Relaxed surfaces of Ca3N26 (P-1)

Miller indices refer to the conventional cell with roughly a = 6.1 Å, b = 6.0 Å, c = 16.1 Å, alpha = 83.1°, beta = 88.3°, gamma = 114.8°. A slab's termination, or an adsorbate's site, needn't be the most stable one. Unless it was free, the lattice is the bulk crystal's, which may come from another functional.

A (001) slab (3 Ca and 26 N atoms), relaxed in r2SCAN with the first 11 atoms held:
29
Lattice="6.0377 0 0 -2.4927 5.5296 0 0 0 31.1767" pbc="T T F"
N 1.767 1.812 12.927
N -2.137 4.992 12.913
N 1.996 2.305 13.907
N 3.535 4.599 13.898
N 4.23 0.253 15.937
N 0.248 3.462 15.937
N 3.681 1.227 15.976
N -0.868 3.547 15.976
Ca 2.709 3.505 15.956
N 1.883 2.411 18.015
N 3.423 4.704 18.006
N 2.412 1.976 7.747
N 3.496 4.717 7.726
N 2.027 1.684 8.739
N -2.208 5.037 8.728
N 0.165 2.884 10.791
N -0.4 3.855 10.812
Ca 1.129 0.604 10.895
N 4.707 0.557 10.889
N 3.587 0.655 10.918
N 1.525 2.008 19
N 3.632 5.197 18.993
Ca 0.728 0.882 20.981
N 4.307 0.816 21.159
N 3.187 0.952 21.184
N -0.22 3.168 21.19
N -0.809 4.13 21.207
N 0.632 0.847 23.489
N 0.573 0.841 24.591

A (011) slab (6 Ca and 52 N atoms), relaxed in r2SCAN with the first 26 atoms held:
58
Lattice="6.0655 0 0 3.0604 16.1881 0 0 0 28.1601" pbc="T T F"
N 6.02 0.458 11.698
N 8.127 13.08 11.784
N 5.221 5.839 12.155
N 5.429 4.776 12.446
N 7.613 12.786 12.738
N 5.363 9.878 12.906
N 6.075 15.628 13.028
N 3.685 2.497 13.072
N 2.572 2.471 13.198
Ca 6.163 2.54 13.2
N 5.719 10.758 13.502
N 3.591 7.668 13.603
N 6.074 14.739 13.688
N 0.571 0.365 14.472
N 3.054 7.436 14.558
N 0.926 4.346 14.658
N 4.073 12.633 14.962
Ca 6.547 12.564 14.96
N 2.959 12.607 15.088
N 3.63 15.664 15.132
N 1.281 5.226 15.254
N 5.097 2.318 15.422
N 7.281 10.328 15.714
N 7.489 9.265 16.005
N 4.583 2.024 16.376
N 6.69 14.646 16.462
N 3.972 15.61 6.815
N 7.954 11.606 6.993
N 3.649 15.003 7.68
N 8.339 12.244 7.81
N 3.968 6.031 8.583
N 4.179 6.701 9.434
N 6.624 13.852 9.614
Ca 3.037 13.674 9.725
N 5.498 13.809 9.693
N 1.517 3.217 9.891
N 3.789 11.379 10.175
N 4.065 10.322 10.452
N 1.044 3.003 10.866
N 3.067 15.745 11.029
N 2.131 8.109 11.25
N 7.07 8.103 11.255
Ca 4.594 8.121 11.48
Ca 2.025 6.977 16.629
N 5.618 7.074 16.943
N 4.489 7.108 16.974
N 6.629 15.546 17.13
N 5.62 12.103 17.289
N 2.576 4.816 17.694
N 2.845 3.754 17.969
N 5.169 11.877 18.272
Ca 3.583 1.452 18.425
N 1.124 1.314 18.46
N 6.064 1.264 18.544
N 4.353 2.895 20.324
N 2.959 0.151 20.482
N 4.738 3.544 21.133
N 5.691 15.745 21.354

A (10-1) slab (9 Ca and 78 N atoms), relaxed in r2SCAN with the first 45 atoms held:
87
Lattice="6.0377 0 0 0.6195 17.3499 0 0 0 31.588" pbc="T T F"
N 4.873 0.682 11.48
N 5.989 0.798 11.465
N 4.287 11.41 12.243
N 1.339 14.073 12.541
N 1.662 7.882 12.568
N 5.902 5.539 12.827
N 3.712 11.021 13.123
N 3.19 2.024 13.204
N 2.027 8.624 13.326
N 2.124 16.977 13.406
N 5.352 5.109 13.703
N 3.555 2.766 13.961
N 4.497 13.925 13.989
N 1.549 16.587 14.286
N 5.248 14.467 14.596
N 6.382 9.966 15.049
N 5.265 9.85 15.064
Ca 2.801 10.028 15.206
N 3.667 6.566 15.525
N 3.439 7.662 15.47
N 1.89 12.395 15.632
N 0.804 4.172 15.825
N 1.92 4.242 15.763
Ca 4.381 4.207 15.794
N 1.453 13.369 15.956
N 5.323 0.752 16.118
N 5.094 1.848 16.063
Ca 6.58 15.736 16.382
N 3 15.798 16.539
N 4.116 15.914 16.524
N 4.134 11.297 16.992
N 1.794 9.176 17.302
N 5.207 5.648 17.627
N 4.884 11.839 17.599
N 3.409 3.305 17.885
N 1.219 8.787 18.182
N 1.317 17.14 18.262
N 5.572 6.39 18.384
N 5.669 14.743 18.465
N 2.86 2.875 18.761
N 1.062 0.532 19.02
N 2.005 11.691 19.047
N 5.094 14.354 19.345
N 2.772 7.616 20.123
N 3.889 7.732 20.108
N 5.474 13.566 6.942
N 5.448 13.151 7.965
N 3.805 1.82 8.221
N 1.251 15.989 8.846
N 3.327 1.436 9.14
N 1.863 16.617 9.519
N 2.862 11.962 9.721
N 1.739 12.015 9.782
N 5.914 9.86 10.224
N 6.236 8.777 10.296
Ca 5.32 12.239 10.283
N 4.43 6.403 10.53
N 3.299 6.433 10.554
N 4.396 14.557 10.741
N 1.447 4.076 10.852
Ca 0.842 6.467 10.863
N 1.732 2.993 10.982
N 3.978 15.555 11.039
Ca 2.415 0.613 11.367
N 0.685 13.45 11.895
N 2.666 12.304 19.695
Ca 0.308 7.806 20.219
N 5.411 10.195 20.54
N 0.992 5.425 20.594
N 1.279 4.343 20.709
Ca 1.896 1.945 20.775
N 4.994 11.194 20.838
N 4.35 2.014 21.018
N 5.477 1.998 20.974
N 3.198 16.966 21.233
Ca 4.081 13.499 21.305
N 3.506 15.884 21.337
N 1.623 13.728 21.809
N 0.498 13.777 21.864
N 1.479 9.148 22.072
N 5.426 6.985 22.449
N 2.086 9.782 22.744
N 1.671 1.918 23.281
N 4.935 6.613 23.366
N 3.964 12.574 23.622
N 1.56 1.885 24.378
N 3.944 12.15 24.641

A (01-1) slab (9 Ca and 78 N atoms), relaxed in r2SCAN with the first 43 atoms held:
87
Lattice="6.0655 0 0 -1.9021 17.693 0 0 0 31.4773" pbc="T T F"
N 0.534 2.993 12.447
N 2.616 6.734 12.589
N 0.259 9.964 12.79
N 4.693 12.296 12.821
N 2.318 15.692 12.871
N 2.585 0.215 13.016
N 4.155 4.607 13.027
N 0.532 2.692 13.512
N 2.102 7.083 13.524
N 0.467 9.3 13.669
N 4.157 12.695 13.719
N 2.527 15.027 13.75
N 2.071 0.564 13.951
N 4.154 4.306 14.092
N 4.788 7.875 15.554
Ca 1.2 7.988 15.63
N 2.384 11.368 15.619
N 1.058 5.421 15.71
N 3.675 7.932 15.67
N 2.029 10.307 15.684
N 0.709 13.707 15.685
Ca 3.185 13.712 15.739
Ca 1.006 1.744 15.847
N 4.597 1.8 15.807
N 1.148 4.31 15.768
N -0.405 13.717 15.792
N -1.725 17.117 15.794
N 3.483 1.856 15.923
N 3.985 16.056 15.859
N 4.118 5.426 17.385
N 0.135 9.167 17.526
N 3.843 12.397 17.727
N 1.739 0.432 17.809
N 2.212 14.729 17.758
N 0.104 2.648 17.953
N 1.674 7.04 17.965
N 4.117 5.125 18.45
N -0.38 9.516 18.462
N 4.051 11.732 18.606
N 1.676 15.128 18.656
N 0.045 17.46 18.688
N 5.656 2.997 18.888
N 1.672 6.738 19.03
N 2.294 16.316 7.535
N 5.233 3.916 7.838
N 2.522 7.312 7.758
N 2.896 6.738 8.624
N 2.039 16.549 8.585
N 4.718 4.429 8.67
N 4.562 7.922 10.636
N 4.976 8.968 10.565
N 3.245 11.36 10.598
N 3.476 1.872 10.721
N 3.443 2.993 10.734
N 1.245 5.482 10.659
Ca 3.725 5.569 10.743
N 2.117 11.295 10.658
N 0.355 13.658 10.718
N 0.752 14.717 10.73
N 0.126 5.541 10.765
N -0.933 17.154 10.785
Ca -0.351 11.31 10.929
N 4.008 17.156 10.858
Ca 1.534 17.035 10.99
Ca 4.831 10.379 20.486
N 2.357 10.263 20.613
Ca 0.674 16.116 20.599
N 2.093 4.198 20.709
Ca 4.561 4.18 20.733
N 4.833 6.739 20.74
N 1.232 10.265 20.687
N -0.441 12.697 20.74
N -0.037 13.751 20.737
N 3.75 1.82 20.815
N 0.974 4.258 20.814
N 4.795 7.86 20.753
N 3.15 16.053 20.843
N 4.273 16.105 20.755
N 3.352 0.768 20.857
N 3.562 5.314 22.808
N 5.407 3.011 22.856
N 4.327 10.84 22.899
N 0.286 16.357 23.076
N 3.042 5.831 23.634
N -0.263 2.444 23.717
N 4.07 11.051 23.952
N 0.059 16.454 24.151

A (012) slab (9 Ca and 78 N atoms), relaxed in r2SCAN with the first 41 atoms held:
87
Lattice="6.0655 0 0 -0.5238 18.0956 0 0 0 30.3673" pbc="T T F"
N 0.959 17.653 12.221
N 2.526 2.301 12.326
N 2.488 11.945 12.343
N 4.26 14.262 12.338
N -0.177 8.459 12.359
N 3.994 6.296 12.485
N 0.445 17.088 13.044
N 2.436 2.987 13.202
N 0.178 9.122 13.191
N 1.951 11.439 13.185
N 4.616 14.925 13.169
N 3.48 5.731 13.307
N 5.496 1.618 14.168
N 5.495 0.574 14.533
N 0.101 4.524 15.122
N 4.569 10.411 15.143
N 0.321 12.753 15.112
Ca 5.444 16.213 15.099
N 2.97 16.278 15.121
N 5.053 4.461 15.235
N 1.845 6.886 15.204
N 1.637 7.987 15.244
N 3.454 10.329 15.213
Ca 0.979 10.37 15.178
N 0.112 13.854 15.151
N 1.856 16.216 15.234
Ca 2.579 4.526 15.257
N 3.052 2.071 15.822
N 3.051 1.026 16.188
N 4.543 15.009 17.048
N 3.407 5.815 17.187
N 0.006 9.301 17.17
N 1.779 11.618 17.165
N -0.479 17.753 17.154
N 1.513 3.652 17.312
N 4.029 14.444 17.871
N 6.02 0.343 18.03
N 3.762 6.478 18.018
N 5.535 8.795 18.013
N 2.135 12.281 17.997
N 0.999 3.087 18.135
N 3.128 12.364 6.887
N 4.393 6.537 6.995
N 1.223 18.001 6.969
N 1.986 0.172 8.014
N 3.231 12.597 7.961
N 4.605 6.747 8.057
N 2.452 4.224 9.23
N 2.481 3.15 9.505
N 2.91 15.419 10.147
N -0.01 0.771 10.247
N 4.409 9.607 10.235
N -0.118 13.082 10.217
N 1.009 13.069 10.204
N 2.626 16.51 10.186
N 4.929 0.767 10.308
N 1.392 7.248 10.272
N 2.518 7.294 10.295
N 4.121 10.699 10.269
Ca 2.461 0.759 10.406
Ca 3.476 13.039 10.424
N 5.403 4.808 10.473
Ca 4.969 7.264 10.5
N 5.484 3.708 10.593
N 2.592 17.053 19.659
N 2.639 15.96 19.84
Ca 4.561 7.696 19.88
Ca 3.046 13.464 19.918
N 0.56 13.595 19.946
Ca 0.016 1.912 19.951
N 3.756 11.142 20.031
N 5.506 13.506 19.991
N 2.489 1.89 20.124
N 3.615 1.899 20.061
N 4.018 10.044 20.074
N 5.4 4.25 20.165
N 5.119 5.344 20.218
N 0.96 7.708 20.201
N 2.09 7.689 20.174
N -0.444 17.617 20.789
N -0.383 16.533 21.009
N 1.987 12.184 21.908
N 3.755 14.426 22.211
N 0.477 2.528 22.339
N 1.496 11.532 22.652
N 4.068 14.764 23.213
N 0.704 2.824 23.379

A (1-10) slab (9 Ca and 78 N atoms), relaxed in r2SCAN with the first 38 atoms held:
87
Lattice="6.5684 0 0 2.2567 15.89 0 0 0 30.7926" pbc="T T F"
N 3.02 8.065 12.14
N 5.777 8.065 12.141
N 6.246 2.907 12.587
N 3.107 12.941 12.602
N 2.409 3.198 12.667
N 5.838 13.232 12.682
N 2.496 8.074 13.129
N 6.307 8.074 13.127
N 5.746 2.955 13.589
N 2.96 3.146 13.643
N 8.605 15.836 13.6
N 2.725 15.119 14.086
Ca 4.388 13.264 14.695
N 5.776 11.224 14.824
N 3.036 11.214 14.904
N 2.498 10.239 15.026
N 6.304 10.245 14.967
N 5.356 15.621 15.04
Ca 7.671 8.194 15.173
N 3.418 0.767 15.305
N 6.276 6.149 15.32
N 5.738 5.174 15.442
N 2.469 6.143 15.378
N 2.998 5.164 15.522
Ca 4.386 3.124 15.651
N 6.049 1.269 16.26
N 0.169 0.552 16.745
N 5.814 13.242 16.703
N 3.028 13.433 16.756
N 2.467 8.314 17.218
N 6.278 8.314 17.217
N 2.936 3.156 17.664
N 5.667 3.447 17.743
N 6.365 13.19 17.679
N 2.528 13.481 17.759
N 2.997 8.323 18.204
N 5.754 8.323 18.206
N 2.436 3.204 18.666
N 8.062 13.401 6.225
N 7.958 13.277 7.321
N 5.946 3.146 7.354
N 3.088 2.133 7.691
N 6.378 2.993 8.36
N 2.566 2.474 8.604
N 2.514 10.949 9.558
N 6.317 10.959 9.646
N 3.008 9.933 9.661
N 5.814 9.948 9.727
Ca 7.723 12.93 9.76
N 8.257 15.433 9.952
N 2.966 5.987 10.111
N 5.802 6.003 10.142
N 6.3 0.606 10.153
Ca 4.398 8.011 10.192
N 2.465 4.99 10.273
N 6.306 5.007 10.314
Ca 1.053 2.967 10.59
N 2.349 0.881 11.013
N 5.094 15.8 11.236
N 2.586 12.947 11.604
N 6.364 13.147 11.693
N 6.193 3.389 18.738
N 3.751 0.639 19.03
N 6.468 15.545 19.261
Ca 7.726 13.479 19.75
N 2.485 11.43 19.97
N 6.275 11.464 20.011
N 2.996 10.437 20.103
N 5.762 10.471 20.122
Ca 4.376 8.375 20.242
N 2.469 15.712 20.185
N 0.528 0.885 20.382
N 3.009 6.308 20.478
Ca 1.054 3.343 20.582
N 2.494 5.316 20.628
N 5.747 6.341 20.565
N 6.251 5.343 20.723
N 6.158 14.074 21.685
N 2.346 13.39 22.021
N 2.97 8.431 22.387
N 5.744 8.65 22.402
N 5.597 14.525 22.523
N 0.725 2.922 23.007
N 2.799 13.236 23.016
N 2.523 8.375 23.394
N 6.176 8.789 23.407
N 0.575 2.729 24.086

A (1-10) slab (12 Ca and 104 N atoms), relaxed in r2SCAN with the first 42 atoms held:
116
Lattice="6.5684 0 0 2.2567 15.89 0 0 0 35.8694" pbc="T T F"
Ca 4.388 13.264 14.695
N 5.776 11.224 14.824
N 3.036 11.214 14.904
N 2.498 10.239 15.026
N 6.304 10.245 14.967
N 5.356 15.621 15.04
Ca 7.671 8.194 15.173
N 3.418 0.767 15.305
N 6.276 6.149 15.32
N 5.738 5.174 15.442
N 2.469 6.143 15.378
N 2.998 5.164 15.522
Ca 4.386 3.124 15.651
N 6.049 1.269 16.26
N 0.169 0.552 16.745
N 5.814 13.242 16.703
N 3.028 13.433 16.756
N 2.467 8.314 17.218
N 6.278 8.314 17.217
N 2.936 3.156 17.664
N 5.667 3.447 17.743
N 6.365 13.19 17.679
N 2.528 13.481 17.759
N 2.997 8.323 18.204
N 5.754 8.323 18.206
N 3.039 0.195 18.677
N 2.436 3.204 18.666
N 6.219 3.395 18.72
N 5.984 15.367 19.162
Ca 7.646 13.513 19.772
N 2.467 11.473 19.901
N 2.995 10.494 20.044
N 6.294 11.463 19.981
N 5.756 10.488 20.102
N 8.615 15.87 20.117
Ca 4.361 8.443 20.25
N 6.676 1.016 20.382
N 2.966 6.398 20.397
N 2.428 5.423 20.518
N 5.728 6.392 20.455
N 6.256 5.413 20.599
Ca 1.076 3.373 20.728
N 8.456 13.586 6.355
N 2.848 3.49 7.343
N 8.237 13.471 7.434
N 5.739 2.604 7.485
N 2.419 3.261 8.337
N 6.243 2.781 8.453
N 2.515 11.12 9.566
N 3.004 10.103 9.662
N 6.325 11.158 9.749
N 5.819 10.148 9.83
Ca 7.747 13.156 9.848
N 3.238 0.003 9.895
N 5.795 6.091 10.134
N 8.535 15.535 10.107
N 2.757 0.964 10.17
N 2.961 6.138 10.201
Ca 4.398 8.163 10.224
N 6.613 0.699 10.322
N 6.286 5.09 10.297
N 2.446 5.148 10.368
Ca 1.135 3.024 10.521
N 2.66 12.986 11.642
N 6.413 13.398 11.797
N 3.02 8.216 12.162
N 5.774 8.161 12.156
N 2.559 3.01 12.535
N 6.328 2.986 12.576
N 3.222 12.914 12.619
N 5.882 13.401 12.789
N 2.481 8.149 13.147
N 6.318 8.115 13.138
N 3.062 3.02 13.539
N 5.834 2.992 13.584
N 8.441 15.683 13.581
N 2.626 15.049 14.085
N 2.844 1.577 21.339
N 6.19 13.634 21.806
N 3.598 0.961 21.864
N 2.37 13.652 21.862
N 2.98 8.472 22.324
N 5.734 8.492 22.324
N 6.102 3.248 22.582
N 2.229 3.681 22.821
N 5.692 13.625 22.814
N 2.867 13.677 22.872
N 2.461 8.391 23.315
N 6.258 8.412 23.312
N 5.541 3.245 23.557
N 2.801 3.557 23.784
Ca 4.312 13.582 24.831
N 2.966 11.503 25.007
N 2.764 0.079 25.088
N 5.734 11.529 25.054
N 2.433 10.522 25.156
N 6.24 10.536 25.202
N 6.403 0.249 25.316
N 3.144 1.117 25.32
Ca 7.631 8.431 25.331
N 5.923 1.223 25.548
N 6.276 6.288 25.506
Ca 4.303 3.271 25.575
N 5.771 5.291 25.634
N 2.476 6.377 25.678
N 2.973 5.378 25.815
N 5.723 13.881 26.904
N 2.929 13.644 26.955
N 6.192 8.434 27.438
N 2.403 8.761 27.485
N 6.178 14.112 27.886
N 3.59 2.996 27.959
N 2.518 13.595 27.979
N 5.732 8.354 28.439
N 2.835 8.949 28.483
N 3.266 2.858 29.005

A (102) slab (9 Ca and 78 N atoms), relaxed in r2SCAN with the first 37 atoms held:
87
Lattice="6.0377 0 0 -0.8209 18.5379 0 0 0 29.9555" pbc="T T F"
N -0.136 9.034 12.244
N 5.819 0.412 12.365
N 1.549 6.706 12.39
N 3.998 3.255 12.682
N 1.219 15.283 12.661
N 3.667 11.832 12.952
N -0.602 18.126 12.977
N 5.352 9.504 13.098
N 1.778 6.121 13.319
N 3.422 3.752 13.506
N 3.212 0.878 14.562
N 3.889 16.254 14.631
N 2.462 0.07 14.657
N -0.466 14.072 14.739
N 2.772 16.199 14.734
Ca 0.308 16.417 14.67
N 5.207 13.026 14.911
N 1.92 10.692 14.992
Ca 4.381 10.698 15.038
N 0.804 10.703 15.085
N 3.555 8.37 15.165
N -0.048 5.196 15.342
N 3.19 7.324 15.338
N 1.083 2.788 15.42
Ca 2.416 4.978 15.406
N 4.873 5.142 15.446
N 0.333 1.979 15.515
N -0.698 17.644 16.571
N 0.946 15.274 16.758
N 3.409 11.891 16.978
N 3.326 3.27 17.099
N 5.094 9.563 17.124
N 1.505 6.112 17.416
N 4.764 18.14 17.395
N 3.764 2.445 17.711
N 1.175 14.69 17.686
N 2.86 12.362 17.833
N 2.306 14.727 6.681
N 1.427 7.027 6.902
N 0.526 0.76 7.709
N 2.426 14.356 7.716
N 3.583 3.92 7.87
N 1.21 7.259 7.958
N -0.049 1.15 8.568
N 4.027 3.328 8.69
N 0.225 13.513 9.835
N 1.967 11.176 9.86
N 5.131 13.533 9.852
N 1.554 10.128 9.981
Ca 2.662 13.469 10.036
N 3.271 17.044 10.02
N 4.416 7.893 10.122
N 3.293 7.844 10.205
N 3.435 18.119 10.234
N 0.09 5.486 10.43
Ca 0.84 7.843 10.382
N 5.767 4.433 10.604
N 2.507 2 10.717
Ca 4.966 2.081 10.725
N 1.382 2.071 10.766
N 1.764 14.807 11.797
N 3.359 12.389 12.025
N 5.385 8.996 18.049
N 0.996 6.625 18.277
N 2.194 0.57 19.364
Ca 4.646 0.677 19.373
N 0.714 3.677 19.398
N 1.074 0.49 19.458
N -0.075 2.905 19.48
N 3.009 16.912 19.532
Ca 1.872 13.555 19.648
N 2.598 15.878 19.725
N -0.583 13.604 19.934
N 4.329 13.523 19.99
Ca 0.036 7.971 20.083
N 1.144 11.313 20.119
N 0.715 10.269 20.209
N 2.481 8.074 20.284
N 3.602 8.204 20.273
N 4.903 5.806 20.613
N 4.175 5.007 20.855
N 3.667 1.835 21.443
N 4.544 18.034 21.545
N 3.111 2.232 22.309
N 4.791 17.459 22.455
N 0.313 7.822 22.577
N 0.442 7.833 23.673

A (1-11) slab (9 Ca and 78 N atoms), relaxed in r2SCAN with the first 41 atoms held:
87
Lattice="6.5684 0 0 -1.0531 16.9187 0 0 0 32.143" pbc="T T F"
N 2.998 6.554 12.545
N 0.469 0.461 12.957
N -0.29 10.067 13.217
N 2.467 10.068 13.219
Ca 4.386 4.647 13.281
N 3.099 1.227 13.717
N 3.418 2.295 13.658
Ca 1.078 15.793 14.094
N 2.997 10.373 14.156
N 5.754 10.373 14.158
N 6.049 3.061 14.418
N 2.467 13.886 14.83
N -0.274 13.901 14.909
N 0.169 2.522 15.097
N 2.936 5.281 15.191
N 5.667 5.583 15.18
N 2.995 12.995 15.26
N 5.756 13.007 15.318
N 2.504 16.375 16.016
N -0.282 16.573 16.01
N 2.436 5.628 16.133
N -0.35 5.826 16.127
Ca 4.361 11.101 16.071
N 2.966 9.194 16.825
N 5.728 9.206 16.883
N 0.271 0.002 16.952
N 3.039 2.761 17.046
N 3.055 16.618 16.963
N 2.428 8.3 17.234
N -0.312 8.315 17.313
N 3.727 2.222 17.725
Ca 1.076 6.408 18.049
N 2.968 11.828 17.985
N 5.725 11.829 17.987
N 0.108 4.056 18.426
N 6.358 2.988 18.485
Ca 5.389 0.636 18.862
N -0.313 12.134 18.924
N 2.444 12.134 18.926
N 2.739 4.821 19.186
N -0.843 15.647 19.598
N 4.695 14.563 6.268
N 4.604 14.324 7.348
N 1.757 8.059 8.028
N 1.552 8.362 9.067
Ca 4.391 13.736 9.734
N 5.765 11.853 9.903
N 2.894 11.967 10.024
N 2.661 3.676 10.248
N 6.285 3.71 10.341
N -0.313 10.92 10.322
N 2.401 11.031 10.438
N 3.076 3.936 11.238
N 3.014 14.932 11.248
N 5.849 3.95 11.328
N -0.625 14.543 11.277
Ca 1.082 9.296 11.374
N -0.357 7.419 11.982
N 2.479 7.451 12.106
N -0.097 14.869 12.226
N 2.512 15.282 12.199
N 6.335 0.972 12.27
N 5.695 6.528 12.438
N 3.027 15.668 19.707
N 3.442 4.307 19.87
N 2.301 7.384 19.879
N -0.365 6.917 19.963
N -0.321 14.751 20.034
N 2.51 14.777 20.163
N 3.925 1.329 20.815
N 2.865 7.756 20.785
Ca 1.07 12.899 20.766
N 0.131 1.35 20.904
N 5.691 7.261 20.907
N -0.297 11.131 21.607
N 3.488 1.568 21.801
N 0.546 1.615 21.893
N 2.466 11.265 21.86
N 5.741 10.193 21.955
N 2.955 10.337 22.285
Ca 4.323 8.402 22.512
N 0.519 13.818 23.057
N 2.899 7.119 24.093
N 0.273 14.137 24.083
N 5.745 8.121 24.525
N 2.375 6.568 24.898
N -0.292 7.919 25.476
